Relaxed surfaces of B34S28O9 (R3)

Miller indices refer to the conventional cell with roughly a = 8.1 Å, c = 51.8 Å. A slab's termination, or an adsorbate's site, needn't be the most stable one. Unless it was free, the lattice is the bulk crystal's, which may come from another functional.

A (0001) slab (34 B, 9 O and 28 S atoms), relaxed in r2SCAN+rVV10 with the first 28 atoms held:
71
Lattice="8.1113 0 0 -4.0556 7.0246 0 0 0 27.5538" pbc="T T F"
S 0 0 13.616
S 2.896 1.003 13.613
S 5.795 2.007 13.613
S 0.577 3.011 13.609
S 3.476 4.015 13.613
S -1.737 5.02 13.609
S 1.16 6.019 13.609
B 4.636 0.665 14.441
B -0.579 1.673 14.446
B 2.313 2.677 14.441
B 5.218 3.683 14.441
B 0 4.683 14.444
B 2.896 5.686 14.446
B -2.317 6.689 14.446
B 4.633 0.662 16.137
B -0.581 1.677 16.145
B 2.312 2.682 16.137
B 5.222 3.681 16.137
B 0 4.683 16.143
B 2.894 5.683 16.145
B -2.313 6.689 16.145
S 4.056 2.342 16.945
S 6.374 0.336 16.974
S 1.159 1.337 16.974
S -1.157 3.347 16.981
S 1.736 4.349 16.981
S 4.634 5.352 16.974
S -0.578 6.353 16.981
S 6.373 0.335 6.8
S 1.159 1.338 6.8
S 4.056 2.342 6.8
S -1.159 3.345 6.8
S 1.738 4.348 6.8
S 4.635 5.352 6.8
S -0.579 6.356 6.8
B 0 0 7.632
B 2.897 1.003 7.632
B 5.794 2.007 7.632
B 0.579 3.01 7.632
B 3.476 4.014 7.632
B -1.738 5.018 7.632
B 1.159 6.021 7.632
B 0 0 9.33
B 2.897 1.003 9.33
B 5.794 2.007 9.33
B 0.579 3.01 9.329
B 3.476 4.014 9.33
B -1.738 5.018 9.329
B 1.159 6.021 9.329
S 4.635 0.669 10.162
S -0.579 1.673 10.162
S 2.317 2.676 10.162
S 5.214 3.68 10.162
S 0 4.683 10.161
S 2.897 5.687 10.162
S -2.318 6.69 10.162
O 3.418 1.132 20.048
O 5.422 2.394 20.048
O 3.327 3.499 20.048
B 4.772 1.194 20.167
B 2.704 2.295 20.167
B 4.691 3.536 20.167
O 5.437 0.056 20.491
O 1.386 2.288 20.491
O 5.344 4.68 20.491
B 6.759 0.048 20.799
B 0.717 1.147 20.799
B 4.69 5.83 20.799
O -0.637 1.209 20.92
O 3.327 5.868 20.92
O -2.69 6.971 20.92
